Relaxed surfaces of Na3BN2 (P21/c)

Miller indices refer to the conventional cell with roughly a = 5.7 Å, b = 7.9 Å, c = 7.8 Å, beta = 111.3°. A slab's termination, or an adsorbate's site, needn't be the most stable one. Unless it was free, the lattice is the bulk crystal's, which may come from another functional.

A (001) slab (8 B, 16 N and 24 Na atoms), relaxed in r2SCAN:
48
Lattice="5.6788 0 0 0 7.8869 0 0 0 29.2677" pbc="T T F"
Na 4.849 4.668 7.604
Na 5.324 0.012 8.268
N 0.931 5.916 8.395
B 2.096 6.552 8.62
Na 2.505 1.573 8.838
N 3.203 7.216 9.03
N 4.014 3.35 9.415
B 5.064 2.529 9.631
N 0.401 1.687 9.908
Na 1.77 4.172 9.859
Na 4.708 5.624 9.944
Na 1.478 7.556 10.922
Na 4.286 0.294 11.094
Na 3.932 3.712 11.882
N 5.398 6.174 12.077
Na 0.979 2.315 12.254
B 0.755 5.345 12.308
N 1.785 4.52 12.573
N 2.539 0.602 12.998
B 3.568 1.402 13.34
Na 3.333 6.24 13.297
N 4.617 2.191 13.646
Na 0.306 7.783 13.764
Na 0.026 4.216 14.557
Na 2.812 3.671 14.71
Na 2.532 0.104 15.503
N 3.901 5.696 15.622
B 4.949 6.485 15.928
Na 5.184 1.646 15.97
N 0.3 7.285 16.269
N 1.053 3.367 16.694
B 2.083 2.542 16.959
Na 1.859 5.572 17.013
N 3.119 1.713 17.19
Na 4.585 4.175 17.385
Na 4.231 7.592 18.174
Na 1.36 0.331 18.346
Na 3.81 2.263 19.324
Na 1.068 3.715 19.408
N 2.438 6.2 19.36
B 3.453 5.358 19.637
N 4.503 4.537 19.853
N 5.314 0.671 20.238
Na 0.334 6.314 20.429
B 0.743 1.335 20.648
N 1.907 1.971 20.872
Na 3.193 7.875 21
Na 3.668 3.219 21.663

A (10-2) slab (12 B, 24 N and 36 Na atoms), relaxed in r2SCAN:
72
Lattice="7.8869 0 0 0 11.2075 0 0 0 25.7754" pbc="T T F"
Na 0.431 2.604 7.614
Na 3.512 8.208 7.614
Na 3.887 2.415 8.196
Na 0.056 8.018 8.196
N 1.988 1.087 8.36
N 1.956 6.691 8.36
B 2.649 5.579 8.661
B 1.294 11.183 8.661
Na 5.586 5.164 8.957
Na 6.244 10.767 8.957
N 3.324 4.513 9.152
N 0.619 10.116 9.152
N 7.274 3.573 9.482
N 4.556 9.177 9.482
B 6.401 2.562 9.667
B 5.429 8.166 9.667
N 5.503 1.585 9.893
Na 1.67 2.96 9.9
N 6.327 7.189 9.893
Na 2.273 8.563 9.9
Na 3.601 0.141 9.975
Na 0.342 5.745 9.975
Na 0.331 0.552 11.011
Na 3.612 6.156 11.011
Na 4.137 3.265 11.126
Na 7.693 8.869 11.126
Na 7.647 3.657 11.923
Na 4.183 9.261 11.923
N 1.803 2.227 12.121
N 2.14 7.831 12.121
Na 5.565 0.942 12.322
Na 6.265 6.546 12.322
B 2.585 1.176 12.435
B 1.358 6.78 12.435
N 3.366 0.141 12.79
N 0.578 5.744 12.79
N 4.521 5.012 12.986
N 7.309 10.615 12.986
B 5.302 3.976 13.341
B 6.529 9.58 13.341
Na 2.322 4.21 13.453
Na 1.622 9.814 13.453
N 6.084 2.925 13.655
N 5.747 8.529 13.655
Na 0.24 1.495 13.853
Na 3.704 7.099 13.853
Na 3.75 1.887 14.65
Na 0.194 7.491 14.65
Na 7.556 4.6 14.765
Na 4.275 10.204 14.765
Na 4.286 5.011 15.8
Na 7.545 10.615 15.8
Na 6.217 2.193 15.876
N 2.384 3.567 15.882
Na 5.614 7.796 15.876
N 1.56 9.171 15.882
B 1.486 2.59 16.109
B 2.458 8.194 16.109
N 0.612 1.579 16.293
N 3.331 7.183 16.293
N 4.562 0.64 16.623
N 7.268 6.243 16.623
Na 1.643 5.592 16.818
Na 2.301 11.196 16.818
B 6.593 5.177 17.114
B 5.237 10.78 17.114
N 5.899 4.065 17.416
N 5.931 9.669 17.416
Na 4 2.738 17.579
Na 7.831 8.341 17.579
Na 7.455 2.548 18.161
Na 4.375 8.152 18.161

A (11-1) slab (12 B, 24 N and 36 Na atoms), relaxed in r2SCAN:
72
Lattice="7.818 0 0 -2.0618 9.4974 0 0 0 29.0337" pbc="T T F"
Na 0.198 3.29 7.495
N 6.627 4.99 8.402
Na 5.908 7.495 8.563
N 0.483 1.534 8.929
Na 1.196 6.917 8.928
Na 4.307 5.025 9.019
B 1.307 0.479 9.097
N -0.022 8.884 9.424
Na 2.36 9.375 9.493
Na 6.364 2.686 9.604
B -0.52 5.076 9.568
N 3.512 7.225 9.583
Na 1.451 3.005 10.598
N 0.14 5.143 10.738
B 4.236 7.449 10.701
N 3.751 3.752 10.947
Na 7.34 0.486 10.982
B 4.339 2.553 11.091
N 4.991 1.377 11.237
Na -0.479 7.396 11.341
Na 2.404 5.733 11.365
Na 2.643 0.521 11.743
Na 5.596 5.111 11.754
N 4.946 7.649 11.832
N 0.759 1.777 12.692
Na 3.067 8.947 12.802
Na 0.262 4.421 13.039
Na 6.211 2.117 13.242
N 0.709 8.095 13.319
Na 3.354 3.808 13.363
B 1.409 6.976 13.595
Na -1.607 8.941 13.579
B 1.439 1.989 13.835
N 2.111 5.865 13.889
Na 4.476 6.452 13.96
N 5.698 4.328 14.056
N 2.12 2.221 14.978
Na 3.342 0.098 15.073
N 5.707 0.684 15.145
B 6.379 4.56 15.198
B 4.347 9.071 15.438
Na -0.455 7.106 15.455
Na 4.464 2.742 15.671
N 5.047 7.951 15.715
Na 1.607 4.432 15.792
Na -0.262 2.129 15.995
Na 2.689 7.1 16.231
N -0.759 4.772 16.341
N 0.81 8.398 17.202
Na 2.222 1.439 17.28
Na 5.175 6.028 17.291
Na 5.414 0.816 17.669
Na -1.583 8.651 17.693
N 2.827 5.172 17.797
B 3.479 3.997 17.943
N 4.067 2.797 18.087
Na 0.478 6.063 18.051
N -0.14 1.407 18.296
B 1.52 8.598 18.333
Na 6.367 3.544 18.436
Na 1.454 3.864 19.429
B 0.52 1.473 19.466
Na 3.397 6.672 19.541
N 2.244 8.822 19.451
N 5.778 7.163 19.609
B -1.307 6.071 19.937
Na 3.511 1.525 20.015
N -0.483 5.016 20.105
Na 4.56 9.13 20.106
Na -0.151 8.552 20.471
N 1.191 1.56 20.632
Na -0.198 3.26 21.539

A (110) slab (12 B, 24 N and 36 Na atoms), relaxed in r2SCAN:
72
Lattice="7.8187 0 0 2.063 9.4972 0 0 0 27.7061" pbc="T T F"
Na 8.792 5.337 7.51
Na 6.783 0.306 7.596
N 8.902 7.614 8.125
N 2.867 4.362 8.426
Na 4.473 2.64 8.473
Na 3.328 6.78 8.482
Na 6.596 6.995 8.47
Na 1.566 2.378 8.566
N 6.906 4.669 8.736
B 6.93 3.349 8.913
N 6.93 2.005 9.147
N 3.074 0.755 9.426
B 8.892 7.849 9.452
B 2.891 4.413 9.765
B 5.038 8.948 9.756
N 4.933 7.658 10.154
Na 0.602 0.417 10.392
Na 5.317 5.256 10.402
Na 5.339 0.533 10.462
Na 8.39 5.34 10.514
N 8.871 8.067 10.777
N 2.928 4.49 11.111
Na 2.972 2.101 11.433
Na 2.996 6.825 11.536
Na 6.898 2.661 11.69
Na 6.822 7.358 11.85
N 6.87 4.968 12.397
N 0.966 1.404 12.62
Na 4.494 8.949 12.825
N 4.921 1.774 12.853
Na 4.483 4.215 12.913
Na 9.271 8.984 12.938
Na 1.428 4.111 12.986
B 4.821 0.519 13.333
B 6.863 5.062 13.742
N 6.791 8.754 13.798
N 3.09 7.293 13.908
B 0.956 1.487 13.964
B 2.998 6.03 14.373
Na 6.39 2.439 14.721
Na 3.336 2.334 14.793
Na 8.429 7.063 14.768
N 2.898 4.775 14.853
Na 5.388 7.098 14.881
N 6.853 5.146 15.087
N 0.949 1.581 15.309
Na 3.06 8.689 15.856
Na 0.921 3.889 16.016
Na 6.886 9.222 16.17
Na 4.847 4.448 16.273
N 4.891 2.059 16.595
N 8.829 7.979 16.929
Na 7.247 1.209 17.192
Na 2.479 6.016 17.244
Na 2.501 1.293 17.304
Na 7.216 6.133 17.314
N 4.949 8.389 17.553
B 4.928 2.137 17.941
B 4.843 7.099 17.95
N 4.745 5.794 18.28
B 8.809 8.198 18.255
N 8.708 4.544 18.559
B 0.889 3.201 18.793
N 0.913 1.881 18.97
Na 6.253 4.172 19.14
Na 3.345 3.909 19.233
Na 3.286 9.052 19.236
Na 6.553 9.267 19.225
N 4.952 2.187 19.28
N 8.798 8.433 19.581
Na 8.854 6.243 20.11
Na 6.845 1.212 20.196

A (11-2) slab (16 B, 32 N and 48 Na atoms), relaxed in r2SCAN:
96
Lattice="9.7186 0 0 -4.7418 10.0419 0 0 0 28.2232" pbc="T T F"
Na -2.18 9.834 7.615
Na -0.494 6.253 7.922
N 4.749 0.481 8.021
Na 7.074 1.077 8.134
Na 1.33 3.002 8.095
Na 2.771 7.754 8.139
Na 4.857 2.819 8.25
B 0.24 9.263 8.431
N 0.466 8.022 8.927
B -1.51 3.804 9.018
N 3.556 5.695 8.981
B -0.04 0.173 9.129
N 1.157 0.803 9.071
N 6.966 3.298 9.067
N -0.272 4.34 9.105
N 3.74 9.627 9.323
Na 5.974 5.555 9.358
B 3.42 4.544 9.657
Na 3.443 1.037 9.993
Na 1.265 5.983 10.051
N 3.306 3.4 10.372
Na 0.981 2.782 10.512
Na 4.199 7.55 10.505
Na 1.773 9.117 10.711
Na 8.038 1.52 10.848
Na 5.638 3.119 11.12
Na -1.037 7.85 11.112
N -3.335 7.167 11.232
Na -3.387 9.566 11.384
Na -1.027 4.654 11.497
B 6.426 6.016 11.923
N 3.607 0.041 12.237
B 4.855 0.55 12.254
N 6.101 1.065 12.278
Na 3.733 5.064 12.307
N -0.101 2.521 12.5
B 1.558 6.844 12.528
N 2.814 7.329 12.481
Na 2.73 2.32 12.639
N 6.457 4.858 12.609
N 0.301 6.361 12.56
B -0.018 1.316 13.097
Na 5.11 7.796 13.351
Na 7.4 2.841 13.488
Na 2.717 9.553 13.485
N 0.056 0.142 13.747
Na 0.752 4.351 13.875
Na -0.058 8.328 14.054
Na -1.602 5.937 14.169
Na -2.413 9.914 14.348
N 3.025 4.081 14.476
Na 5.4 1.382 14.735
Na 5.341 4.712 14.739
Na 2.948 6.469 14.872
B 3.099 2.907 15.126
Na 0.351 1.903 15.585
N 1.601 9.407 15.614
N 3.182 1.702 15.723
N 5.244 6.936 15.742
B -3.218 7.421 15.695
N -1.962 7.904 15.663
N 6.699 3.158 15.945
Na 4.325 9.201 15.916
B 7.944 3.674 15.969
N -0.526 4.183 15.986
B 1.632 8.249 16.3
Na -0.634 9.612 16.727
Na 1.726 4.699 16.839
N 1.674 7.098 16.991
Na 7.161 1.104 17.103
Na -0.624 6.415 17.111
Na 4.762 2.703 17.375
Na 6.285 5.148 17.512
Na 2.1 1.441 17.711
Na 3.859 6.715 17.718
N -0.225 0.824 17.852
Na -0.362 3.187 18.231
Na -2.926 8.283 18.172
B 4.637 9.721 18.566
N 4.317 4.638 18.9
Na 2.084 8.71 18.865
B 3.121 4.05 19.094
N -1.389 9.925 19.118
B 4.591 0.419 19.206
N 5.834 0.925 19.156
N 1.924 3.42 19.152
N 4.502 8.57 19.242
N -2.127 6.244 19.297
B -1.901 5.003 19.792
Na 7.943 1.404 19.973
Na 1.751 1.221 20.128
Na 5.726 3.146 20.089
Na 5.287 6.511 20.084
N -1.668 3.743 20.203
Na -1.167 8.012 20.302
Na 0.519 4.431 20.608
